Relaxed surfaces of CdAlBS4 (I-4)

Miller indices refer to the conventional cell with roughly a = 5.6 Å, c = 9.0 Å. A slab's termination, or an adsorbate's site, needn't be the most stable one. Unless it was free, the lattice is the bulk crystal's, which may come from another functional.

A (103) slab (4 Al, 4 B, 4 Cd and 16 S atoms), relaxed in r2SCAN+rVV10 with the first 11 atoms held:
28
Lattice="5.6223 0 0 -2.8112 9.5511 0 0 0 24.7828" pbc="T T F"
Al 0 2.104 10.464
S -1.075 4.046 10.894
B 0 5.639 11.124
S -1.298 7.034 11.459
Cd 0 9.173 11.784
S 1.075 1.375 12.314
S 1.298 5.136 12.468
Al 2.811 6.691 13.104
S 1.736 8.633 13.533
B 0 0.675 13.763
S 4.324 2.07 14.098
S 3.942 5.635 7.061
S -1.148 9.089 7.996
Al -0.551 6.957 8.274
S 1.581 2.412 8.838
B 2.542 0.824 8.881
Cd 2.902 4.603 9.025
S 4.144 0.487 9.715
S 1.067 6.348 9.684
Cd 0 4.158 14.456
S -1.74 5.969 14.964
S 1.285 0.206 15.113
Al 2.872 1.735 15.857
B 2.491 5.443 16.115
S 1.76 3.73 16.2
Cd 2.319 8.918 16.755
S 1.69 6.572 17.179
S 3.691 1.055 17.716

A (110) slab (8 Al, 8 B, 8 Cd and 32 S atoms), relaxed in r2SCAN+rVV10:
56
Lattice="7.9512 0 0 0 8.9667 0 0 0 30.2824" pbc="T T F"
S 2.383 7.971 7.375
S 7.316 3.212 7.686
B 2.278 6.452 8.046
S 5.179 0.87 8.15
S 2.301 4.923 8.726
Cd 5.077 3.331 9.038
Al 3.605 8.847 9.249
Cd 7.406 0.983 9.285
Al 0.051 4.496 9.279
S 6.168 5.805 9.496
S 1.966 1.352 9.637
S 4.125 7.571 11.009
B 5.936 6.83 11.098
S 7.484 8.014 11.128
S 0.326 3.328 11.197
B 1.993 2.324 11.275
S 3.699 3.257 11.302
S 5.852 5.933 12.827
S 1.851 1.369 12.942
Cd 3.989 0.034 13.109
Al 0.001 0.069 13.099
Al 4.056 4.575 13.109
Cd 7.948 4.635 13.333
S 2.195 5.841 13.45
S 6.115 1.34 13.489
S 0.314 7.7 14.911
S 4.3 3.306 14.967
B 2.023 6.791 15.125
B 5.929 2.308 15.158
S 3.652 7.79 15.315
S 7.638 3.217 15.371
S 5.757 1.358 16.832
S 1.836 5.824 16.793
Cd 0.003 0.152 16.949
Al 3.895 0.091 17.173
Cd 3.962 4.518 17.173
Al 7.95 4.552 17.183
S 6.1 5.852 17.34
S 2.099 1.449 17.455
B 5.958 6.808 19.007
S 4.252 7.74 18.98
S 7.625 7.811 19.085
B 2.015 2.347 19.185
S 0.467 3.531 19.155
S 3.826 3.088 19.273
S 5.986 5.836 20.645
S 1.783 1.322 20.787
Al 7.9 0.012 21.004
Al 4.346 4.364 21.033
Cd 0.545 5.466 20.997
Cd 2.874 7.814 21.245
S 5.65 0.439 21.556
S 2.772 5.354 22.132
B 5.673 1.969 22.237
S 0.635 7.696 22.597
S 5.568 3.488 22.907

A (101) slab (3 Al, 3 B, 3 Cd and 12 S atoms), relaxed in r2SCAN+rVV10 with the first 7 atoms held:
21
Lattice="5.6223 0 0 -2.8112 5.2918 0 0 0 27.8852" pbc="T T F"
S 1.513 0.289 11.953
B 0 4.204 12.359
S -1.075 2.709 12.954
Al 0 0.812 13.55
S 1.298 4.438 13.775
S 1.075 1.102 15.518
Cd 0 4.61 15.932
S 1.757 3.437 7.437
S 1.626 0.386 8.099
B 2.527 1.946 8.139
Al -0.016 3.856 8.72
S 4.214 1.997 8.96
S 1.049 4.065 10.776
Cd 2.849 2.312 11.067
S -1.254 2.621 16.847
B 0.035 1.195 17.115
S 1.742 5.018 17.76
Al 2.849 3.173 18.439
S 1.38 1.394 18.548
Cd -0.231 2.289 20.043
S 3.403 3.376 20.593

A (121) slab (5 Al, 5 B, 5 Cd and 20 S atoms), relaxed in r2SCAN+rVV10 with the first 13 atoms held:
35
Lattice="5.9921 0 0 1.9209 9.7692 0 0 0 25.7839" pbc="T T F"
B 5.634 5.144 10.707
S 5.231 3.356 11.331
Cd 5.275 8.67 11.313
S 7.665 9.48 11.291
S 4.818 6.295 12.032
Al 2.638 5.953 12.523
S 2.183 0.345 13.018
B 2.279 9.479 13.128
Cd 5.992 3.236 13.734
S 2.39 4.046 13.712
S 1.877 7.691 13.752
S 5.534 0.861 14.453
Al 3.354 0.519 14.944
S 1.833 6.667 7.004
S 4.993 1.248 8.132
Al 6.207 7.074 8.329
Cd 2.556 4.766 8.481
B 3.358 0.8 8.737
S 4.698 8.795 8.797
S 5.053 5.208 8.876
S 2.212 2.129 9.301
Al 6.053 1.639 10.076
S 1.444 5.809 10.578
S 4.846 4.647 15.479
B 3.031 4.048 15.586
S 4.959 8.31 15.962
S 2.719 2.204 16.27
Cd 2.57 7.553 16.273
S 2.15 5.175 16.857
Al 5.951 4.796 17.521
B 5.859 8.011 17.554
Cd 4.809 1.653 17.661
S 7.327 8.996 17.992
S 5.303 6.672 18.597
S 5.955 3.215 18.994

A (102) slab (6 Al, 6 B, 6 Cd and 24 S atoms), relaxed in r2SCAN+rVV10 with the first 14 atoms held:
42
Lattice="5.6223 0 0 0 14.3821 0 0 0 23.6823" pbc="T T F"
S 4.11 1.15 10.695
Al 0 2.795 11.034
B 0 6.391 11.034
Cd 0 9.986 11.034
S 4.547 4.783 11.101
S 4.324 7.824 11.107
S 3.886 11.806 11.234
S 1.298 6.143 12.448
Cd 2.811 0.597 12.787
Al 2.811 7.788 12.787
B 2.811 11.384 12.787
S 1.736 9.776 12.853
S 1.513 12.817 12.86
S 1.075 2.417 12.987
S 3.908 5.784 6.971
S 4.461 9.257 7.365
S 3.654 1.797 7.581
S 4.412 12.242 7.698
Al 5.084 7.208 8.005
B 5.34 10.672 8.008
Cd 5.4 0.258 8.104
S 1.332 10.446 8.862
Cd 2.974 4.85 9.012
B 2.838 1.44 9.212
Al 2.78 12.174 9.295
S 1.502 2.839 9.368
S 1.767 14.159 9.408
S 1.073 6.796 9.487
S 4.089 11.117 14.2
Cd 5.437 5.641 14.437
S 4.34 3.41 14.503
S 4.509 0.321 14.573
B 5.579 1.865 14.585
Al 0.062 12.738 14.67
S 3.817 7.483 14.791
Al 2.274 3.403 15.175
B 2.358 7.056 15.874
Cd 2.296 10.556 15.927
S 1.133 1.79 16.043
S 1.672 5.341 16.185
S 0.842 12.345 16.634
S 1.514 8.315 16.732
